Relaxed crystal structures

Be2SeS (P-4m2), relaxed in r2SCAN+rVV10:
{"group": "P-4m2", "cell": {"a": 3.539, "c": 5.001}, "sites": [["Be", "2g", 0, 0.5, 0.2634], ["Se", "1a", 0, 0, 0], ["S", "1c", 0.5, 0.5, 0.5]]}
